Relaxed structures: I4/mmm Y2BiO2(101) on Pnma PtSi(011)

3 cells of Y2BiO2(101) on 2 of PtSi(011), with [1-3-1] along [11-1]; the film is strained by −0.4% and −3.0% in the plane and +1.9% along its normal. The learned potential PET-MAD placed the film on the substrate, for up to three pairs of terminations. DFT then relaxed up to 6 Å on each side of the interface, with the rest of the substrate held and the rest of the film rigid, and the same atoms of each slab alone.

The interface (12 Bi, 24 O, 32 Pt, 32 Si and 24 Y atoms), relaxed in r2SCAN+rVV10:
124
Lattice="5.6106 6.9418 0 -5.6106 6.9418 0 0 0 40.32" pbc="T T F"
Si -0.97 3.049 7.206
Si -1.835 6.523 7.211
Si 3.775 6.523 7.211
Si -0.97 9.991 7.206
Pt -0.003 5.12 8.023
Pt -2.809 8.592 8.019
Pt 2.801 8.592 8.019
Pt -0.003 12.062 8.023
Pt -0.046 1.035 8.257
Pt -2.765 4.506 8.253
Pt 2.845 4.506 8.253
Pt -0.046 7.977 8.257
Si 1.015 3.086 8.984
Si -3.825 6.557 8.988
Si 1.785 6.558 8.988
Si 1.015 10.027 8.984
Si -1.032 4.788 10.139
Si -1.773 8.26 10.136
Si 3.838 8.26 10.136
Si -1.032 11.73 10.139
Pt -0.002 6.839 11.008
Pt -2.805 10.31 11.006
Pt 2.805 10.31 11.006
Pt -0.002 13.781 11.008
Pt 0.022 2.785 11.27
Pt -2.829 6.256 11.268
Pt 2.782 6.256 11.268
Pt 0.022 9.727 11.27
Si 0.995 4.842 12.143
Si -3.8 8.313 12.143
Si 1.81 8.313 12.143
Si 0.995 11.784 12.143
Si -1.791 3.13 13.213
Si -1.011 6.6 13.209
Si 4.608 6.619 13.215
Si -1.777 10.07 13.201
Pt 2.837 5.201 14.044
Pt -2.791 5.186 14.076
Pt 0.008 8.662 14.056
Pt -0.046 1.721 14.159
Pt -2.818 8.068 14.307
Pt 2.803 8.078 14.349
Pt 0.017 11.556 14.323
Pt -0.026 4.605 14.351
Si 1.752 3.201 15.151
Si 1.082 6.63 15.179
Si -4.593 6.652 15.205
Si 1.775 10.135 15.211
Si -0.991 8.341 16.265
Si -1.799 4.786 16.391
Si 3.779 4.959 16.377
Si -1.065 1.36 16.468
Pt -2.754 6.908 17.003
Pt 0.071 3.388 17.14
Pt 0.011 10.465 17.069
Pt 2.678 6.933 17.174
Pt -2.733 9.798 17.192
Pt 0.006 6.215 17.273
Pt 2.726 9.786 17.361
Pt 0.044 13.227 17.397
Si 0.774 8.429 18.034
Si -4.428 8.349 18.058
Si 1.792 4.796 18.325
Si -3.776 4.912 18.39
O 0.131 8.334 19.593
O -4.019 8.271 19.693
Y -1.922 7.254 19.912
O 3.707 8.062 19.986
Y 1.927 7.019 20.352
Y 5.458 7.024 20.413
Y -1.944 2.896 21.271
Y 1.781 3.062 21.282
Y -0.031 9.971 21.316
O -1.931 8.891 21.392
O 1.764 8.816 21.65
O -0.026 1.911 21.659
Bi -0.312 5.627 22.334
Bi -3.638 5.647 22.476
Bi 3.7 5.556 22.578
O 1.83 2.567 23.434
O -0.083 9.481 23.436
O -1.942 2.505 23.466
Y -1.943 8.386 23.786
Y -0.058 1.436 23.851
Y 1.805 8.36 23.859
Y -1.932 4.151 25.062
Y 1.808 4.151 25.062
Y -0.062 11.093 25.062
O -0.063 3.029 25.367
O -1.934 9.97 25.367
O 1.807 9.97 25.367
Bi -3.806 6.808 26.305
Bi -0.066 6.808 26.305
Bi 3.674 6.808 26.305
O -1.934 3.64 27.236
O 1.806 3.64 27.236
O -0.064 10.582 27.236
Y -0.065 2.518 27.543
Y -1.935 9.459 27.543
Y 1.805 9.459 27.543
Y -1.935 5.196 28.82
Y 1.805 5.196 28.82
Y -0.065 12.138 28.82
O -0.065 4.084 29.135
O -1.935 11.026 29.135
O 1.805 11.026 29.135
Bi -3.801 7.798 30.099
Bi -0.061 7.798 30.099
Bi 3.679 7.798 30.099
O -1.936 4.702 31.021
O 1.804 4.702 31.021
O -0.066 11.643 31.021
Y -0.068 3.55 31.304
Y -1.939 10.492 31.304
Y 1.802 10.492 31.304
Y -1.94 5.891 32.817
Y 1.801 5.891 32.817
Y -0.07 12.832 32.817
O -3.809 4.883 33.078
O -0.069 4.883 33.078
O 3.672 4.883 33.078
Bi -3.81 8.54 33.15
Bi -0.069 8.54 33.15
Bi 3.671 8.54 33.15

The strained slab of I4/mmm Y2BiO2(101) alone (12 Bi, 24 O and 24 Y atoms), relaxed in r2SCAN+rVV10:
60
Lattice="5.6106 6.9418 0 -5.6106 6.9418 0 0 0 26.88" pbc="T T F"
O -3.817 8.361 6.732
O -0.077 8.361 6.732
O 3.664 8.361 6.732
Y -0.077 0.434 7.229
Y -1.947 7.376 7.229
Y 1.794 7.376 7.229
Y -1.947 2.989 8.444
Y 1.794 2.989 8.444
Y -0.077 9.931 8.444
O -0.077 1.903 8.72
O -1.947 8.845 8.72
O 1.794 8.845 8.72
Bi -3.817 5.579 9.224
Bi -0.076 5.579 9.224
Bi 3.664 5.579 9.224
O -1.947 2.476 10.556
O 1.793 2.476 10.556
O -0.077 9.418 10.556
Y -0.077 1.365 10.948
Y -1.947 8.307 10.948
Y 1.793 8.307 10.948
Y -1.946 4.146 12.101
Y 1.795 4.146 12.101
Y -0.076 11.088 12.101
O -0.077 3.024 12.406
O -1.947 9.966 12.406
O 1.793 9.966 12.406
Bi -3.82 6.803 13.344
Bi -0.079 6.803 13.344
Bi 3.661 6.803 13.344
O -1.948 3.635 14.276
O 1.793 3.635 14.276
O -0.078 10.577 14.276
Y -0.078 2.513 14.582
Y -1.948 9.455 14.582
Y 1.792 9.455 14.582
Y -1.949 5.191 15.859
Y 1.792 5.191 15.859
Y -0.079 12.133 15.859
O -0.078 4.079 16.174
O -1.948 11.021 16.174
O 1.792 11.021 16.174
Bi -3.815 7.793 17.138
Bi -0.074 7.793 17.138
Bi 3.666 7.793 17.138
O -1.95 4.697 18.06
O 1.791 4.697 18.06
O -0.079 11.639 18.06
Y -0.082 3.545 18.343
Y -1.952 10.487 18.343
Y 1.788 10.487 18.343
Y -1.953 5.886 19.856
Y 1.787 5.886 19.856
Y -0.083 12.828 19.856
O -3.822 4.878 20.117
O -0.082 4.878 20.117
O 3.658 4.878 20.117
Bi -3.823 8.535 20.189
Bi -0.083 8.535 20.189
Bi 3.658 8.535 20.189

The interface (12 Bi, 24 O, 32 Pt, 32 Si and 24 Y atoms), relaxed in r2SCAN+rVV10:
124
Lattice="5.6106 6.9418 0 -5.6106 6.9418 0 0 0 40.32" pbc="T T F"
Si -0.97 3.049 6.917
Si -1.835 6.523 6.922
Si 3.775 6.523 6.922
Si -0.97 9.991 6.917
Pt -0.003 5.12 7.734
Pt -2.809 8.592 7.731
Pt 2.801 8.592 7.731
Pt -0.003 12.062 7.734
Pt -0.046 1.035 7.968
Pt -2.765 4.506 7.964
Pt 2.845 4.506 7.964
Pt -0.046 7.977 7.968
Si 1.015 3.086 8.695
Si -3.825 6.557 8.699
Si 1.785 6.558 8.699
Si 1.015 10.027 8.695
Si -1.032 4.788 9.85
Si -1.773 8.26 9.847
Si 3.838 8.26 9.847
Si -1.032 11.73 9.85
Pt -0.002 6.839 10.72
Pt -2.805 10.31 10.717
Pt 2.805 10.31 10.717
Pt -0.002 13.781 10.72
Pt 0.022 2.785 10.981
Pt -2.829 6.256 10.979
Pt 2.782 6.256 10.979
Pt 0.022 9.727 10.981
Si 0.995 4.842 11.854
Si -3.8 8.313 11.854
Si 1.81 8.313 11.854
Si 0.995 11.784 11.854
Si -1.797 3.127 12.917
Si -1.015 6.591 12.912
Si 4.587 6.604 12.922
Si -1.802 10.089 12.919
Pt -0.031 1.709 13.793
Pt -2.794 5.194 13.775
Pt 2.834 5.205 13.834
Pt -0.03 8.669 13.755
Pt 0.009 4.58 14.022
Pt -2.815 8.081 14.054
Pt 2.788 8.076 14.091
Pt -0.001 11.546 14.06
Si 1.801 3.202 14.909
Si 1.031 6.642 14.889
Si -4.572 6.652 14.89
Si 1.732 10.127 14.889
Si -1.839 4.881 16.016
Si -1.008 8.422 16.024
Si -1.034 1.354 16.06
Si 3.834 4.888 16.137
Pt -0.023 3.462 16.741
Pt -2.828 6.96 16.825
Pt 2.738 6.903 16.949
Pt 0.089 10.442 16.929
Pt -0.06 6.303 16.977
Pt 2.803 9.769 16.994
Pt 0.041 13.258 17.016
Pt -2.788 9.837 17.097
Si 1.018 1.486 17.794
Si -3.712 4.962 17.929
Si 0.922 8.359 17.864
Si 1.647 4.882 17.967
Y -0.979 3.961 19.575
O 1.262 4.717 19.631
O -3.199 4.784 19.55
Bi -1.127 7.54 19.601
Bi 3.049 7.957 19.84
O -0.977 11.283 20.166
Y -2.743 10.189 20.33
Bi 0.588 1.069 20.384
Y 0.805 10.22 20.37
O -0.997 4.665 21.706
Y 4.6 5.726 21.837
Y 0.914 5.848 21.765
Y -2.868 5.89 21.79
O 0.959 11.622 22.042
O 2.688 4.614 22.05
Bi -0.857 8.448 22.844
Bi 2.683 8.444 23.066
Bi 0.874 1.598 23.489
O 0.841 5.249 23.89
O -2.819 5.27 23.888
O -0.978 12.119 23.954
Y -0.995 4.127 24.193
Y 2.734 4.109 24.265
Y 0.915 11.042 24.261
Y -2.857 6.782 25.542
Y 0.883 6.782 25.542
Y 4.624 6.782 25.542
O -0.988 5.66 25.847
O 2.752 5.66 25.847
O 0.882 12.601 25.847
Bi 0.88 2.497 26.785
Bi -0.991 9.439 26.785
Bi 2.75 9.439 26.785
O -2.859 6.271 27.716
O 0.881 6.271 27.716
O 4.622 6.271 27.716
Y -0.99 5.149 28.022
Y 2.751 5.149 28.022
Y 0.881 12.09 28.022
Y -2.86 7.904 29.198
Y 0.881 7.904 29.198
Y 4.621 7.904 29.198
O -4.73 6.799 29.605
O -0.989 6.799 29.605
O 2.751 6.799 29.605
Bi -2.86 3.695 30.835
Bi 0.88 3.695 30.835
Bi -0.99 10.637 30.835
O -2.861 7.41 31.455
O 0.879 7.41 31.455
O 4.62 7.41 31.455
Y -4.732 6.325 31.736
Y -0.992 6.325 31.736
Y 2.748 6.325 31.736
Y -0.99 1.933 32.962
Y -2.86 8.875 32.962
Y 0.881 8.875 32.962
O -4.73 7.89 33.431
O -0.99 7.89 33.431
O 2.75 7.89 33.431

The strained slab of I4/mmm Y2BiO2(101) alone (12 Bi, 24 O and 24 Y atoms), relaxed in r2SCAN+rVV10:
60
Lattice="5.6106 6.9418 0 -5.6106 6.9418 0 0 0 26.88" pbc="T T F"
Bi -4.739 7.613 6.702
Bi -0.959 7.613 6.701
Bi 2.765 7.615 6.705
O -2.849 4.338 6.802
O 0.897 4.326 6.808
O -0.982 11.267 6.809
Y -0.979 3.348 7.069
Y -2.848 10.273 7.079
Y 0.894 10.287 7.072
Y -2.848 5.682 8.576
Y 0.896 5.673 8.581
Y -0.98 12.615 8.581
O -0.978 4.541 8.864
O 2.763 4.535 8.87
O 0.893 11.483 8.865
Bi 0.899 1.442 9.688
Bi -0.983 8.384 9.687
Bi 2.762 8.386 9.692
O -2.848 5.165 10.743
O 0.891 5.16 10.746
O -0.977 12.102 10.747
Y -0.979 4.05 11.061
Y 2.762 4.048 11.066
Y 0.894 10.992 11.061
Y -2.847 6.752 12.306
Y 0.893 6.752 12.306
Y 4.634 6.752 12.306
O -0.978 5.629 12.612
O 2.762 5.629 12.612
O 0.892 12.571 12.612
Bi 0.89 2.467 13.55
Bi -0.981 9.408 13.55
Bi 2.76 9.408 13.55
O -2.849 6.241 14.481
O 0.891 6.241 14.481
O 4.632 6.241 14.481
Y -0.979 5.118 14.787
Y 2.761 5.118 14.787
Y 0.891 12.06 14.787
Y -2.85 7.874 15.963
Y 0.891 7.874 15.963
Y 4.631 7.874 15.963
O -4.72 6.769 16.37
O -0.979 6.769 16.37
O 2.761 6.769 16.37
Bi -2.85 3.665 17.6
Bi 0.89 3.665 17.6
Bi -0.98 10.607 17.6
O -2.851 7.38 18.219
O 0.889 7.38 18.219
O 4.63 7.38 18.219
Y -4.722 6.295 18.501
Y -0.982 6.295 18.501
Y 2.759 6.295 18.501
Y -0.979 1.903 19.727
Y -2.85 8.844 19.727
Y 0.891 8.844 19.727
O -4.72 7.86 20.196
O -0.98 7.86 20.196
O 2.76 7.86 20.196

The interface (12 Bi, 24 O, 32 Pt, 32 Si and 24 Y atoms), relaxed in r2SCAN+rVV10:
124
Lattice="5.6106 6.9418 0 -5.6106 6.9418 0 0 0 40.32" pbc="T T F"
Si -0.97 3.049 6.994
Si -1.835 6.523 6.999
Si 3.775 6.523 6.999
Si -0.97 9.991 6.994
Pt -0.003 5.12 7.811
Pt -2.809 8.592 7.808
Pt 2.801 8.592 7.808
Pt -0.003 12.062 7.811
Pt -0.046 1.035 8.045
Pt -2.765 4.506 8.041
Pt 2.845 4.506 8.041
Pt -0.046 7.977 8.045
Si 1.015 3.086 8.772
Si -3.825 6.557 8.776
Si 1.785 6.558 8.776
Si 1.015 10.027 8.772
Si -1.032 4.788 9.927
Si -1.773 8.26 9.924
Si 3.838 8.26 9.924
Si -1.032 11.73 9.927
Pt -0.002 6.839 10.796
Pt -2.805 10.31 10.794
Pt 2.805 10.31 10.794
Pt -0.002 13.781 10.796
Pt 0.022 2.785 11.058
Pt -2.829 6.256 11.056
Pt 2.782 6.256 11.056
Pt 0.022 9.727 11.058
Si 0.995 4.842 11.931
Si -3.8 8.313 11.931
Si 1.81 8.313 11.931
Si 0.995 11.784 11.931
Si -1.78 3.123 12.986
Si -1.019 6.613 12.995
Si 4.598 6.592 12.997
Si -1.803 10.074 13
Pt -2.79 5.19 13.826
Pt -0.007 1.707 13.857
Pt 2.835 5.179 13.908
Pt -0.044 8.673 13.898
Pt 0.009 4.608 14.106
Pt -2.818 8.074 14.141
Pt 2.801 8.069 14.111
Pt -0.011 11.546 14.141
Si 1.008 6.666 14.944
Si 1.747 10.126 14.948
Si 1.767 3.181 14.986
Si -4.548 6.632 14.996
Si -0.994 1.357 16.08
Si -1.843 4.906 16.12
Si 3.83 4.76 16.206
Si -1.052 8.31 16.207
Pt -0.008 3.505 16.825
Pt 2.818 6.856 16.808
Pt -2.896 6.893 16.923
Pt 0.069 10.327 16.927
Pt 2.853 9.721 17.012
Pt 0.02 6.308 17.123
Pt -2.901 9.722 17.132
Pt 0.015 13.19 17.148
Si 0.705 1.56 17.952
Si -3.758 4.762 18.024
Si 1.776 4.867 18.025
Si 1.164 8.355 17.999
O 0.115 1.402 19.549
Y 3.685 7.261 19.594
O 1.486 8.124 19.657
Y -0.29 6.652 19.994
Y -3.769 6.871 19.975
O -1.952 7.899 20.098
Bi 2.133 4.5 20.777
Bi -0.251 11.431 21.045
Bi -2.196 4.386 21.245
O 3.659 7.828 21.702
O -0.067 7.619 21.919
O -3.943 7.802 21.925
Y -1.959 8.778 22.109
Y 1.708 8.81 22.109
Y -0.107 2.041 22.212
Y -3.895 6.246 23.542
Y 3.635 6.274 23.485
Y -0.11 6.162 23.584
O -0.159 0.498 23.774
O -1.989 7.319 23.779
O 1.776 7.368 23.761
Bi 1.83 3.61 24.615
Bi -0.156 10.549 24.631
Bi -2.04 3.594 24.712
O -3.863 6.804 25.644
O -0.123 6.804 25.644
O 3.618 6.804 25.644
Y -0.123 0.984 25.95
Y -1.994 7.926 25.95
Y 1.747 7.926 25.95
Y -3.861 5.231 27.245
Y -0.121 5.231 27.245
Y 3.62 5.231 27.245
O -1.992 6.354 27.551
O 1.748 6.354 27.551
O -0.122 13.295 27.551
Bi -1.995 2.575 28.489
Bi 1.746 2.575 28.489
Bi -0.124 9.516 28.489
O -3.863 5.724 29.435
O -0.123 5.724 29.435
O 3.617 5.724 29.435
Y -1.995 6.893 29.681
Y 1.746 6.893 29.681
Y 5.486 6.893 29.681
Y -0.122 4.263 31.142
Y -1.992 11.204 31.142
Y 1.749 11.204 31.142
O -1.992 5.372 31.335
O 1.748 5.372 31.335
O -0.122 12.314 31.335
Bi -3.866 8.622 32.148
Bi -0.126 8.622 32.148
Bi 3.615 8.622 32.148
O -3.864 5.08 33.337
O -0.124 5.08 33.337
O 3.617 5.08 33.337
Y -1.993 6.105 33.307
Y 1.747 6.105 33.307
Y -0.123 13.047 33.307

The strained slab of I4/mmm Y2BiO2(101) alone (12 Bi, 24 O and 24 Y atoms), relaxed in r2SCAN+rVV10:
60
Lattice="5.6106 6.9418 0 -5.6106 6.9418 0 0 0 26.88" pbc="T T F"
O -0.088 0.998 6.7
Y 3.611 6.998 6.718
O -2 7.797 6.696
O 1.7 7.94 6.7
Y -3.882 6.813 6.782
Y -0.118 6.815 6.782
Bi 1.993 4.401 7.863
Bi -0.384 11.342 7.862
Bi -1.997 4.412 8.116
O -3.88 7.623 8.718
O -0.119 7.624 8.718
O 3.611 7.721 8.699
Y -0.109 1.847 8.873
Y -2 8.694 8.879
Y 1.72 8.789 8.873
Y -3.881 6.133 10.394
Y -0.119 6.133 10.394
Y 3.611 6.191 10.363
O -0.129 0.399 10.603
O -2 7.288 10.621
O 1.74 7.341 10.602
Bi 1.777 3.502 11.673
Bi -0.165 10.444 11.674
Bi -2 3.481 11.809
O -3.87 6.732 12.486
O -0.13 6.732 12.486
O 3.611 6.732 12.486
Y -0.13 0.913 12.792
Y -2 7.855 12.792
Y 1.74 7.855 12.792
Y -3.868 5.16 14.087
Y -0.128 5.16 14.087
Y 3.613 5.16 14.087
O -1.999 6.283 14.393
O 1.742 6.283 14.393
O -0.129 13.224 14.393
Bi -2.001 2.504 15.331
Bi 1.739 2.504 15.331
Bi -0.131 9.445 15.331
O -3.87 5.652 16.277
O -0.13 5.652 16.277
O 3.611 5.652 16.277
Y -2.001 6.822 16.523
Y 1.739 6.822 16.523
Y 5.479 6.822 16.523
Y -0.128 4.192 17.984
Y -1.999 11.133 17.984
Y 1.742 11.133 17.984
O -1.999 5.301 18.177
O 1.742 5.301 18.177
O -0.129 12.243 18.177
Bi -3.873 8.551 18.99
Bi -0.133 8.551 18.99
Bi 3.608 8.551 18.99
Y -2 6.034 20.149
Y 1.741 6.034 20.149
Y -0.13 12.976 20.149
O -3.871 5.009 20.179
O -0.13 5.009 20.179
O 3.61 5.009 20.179
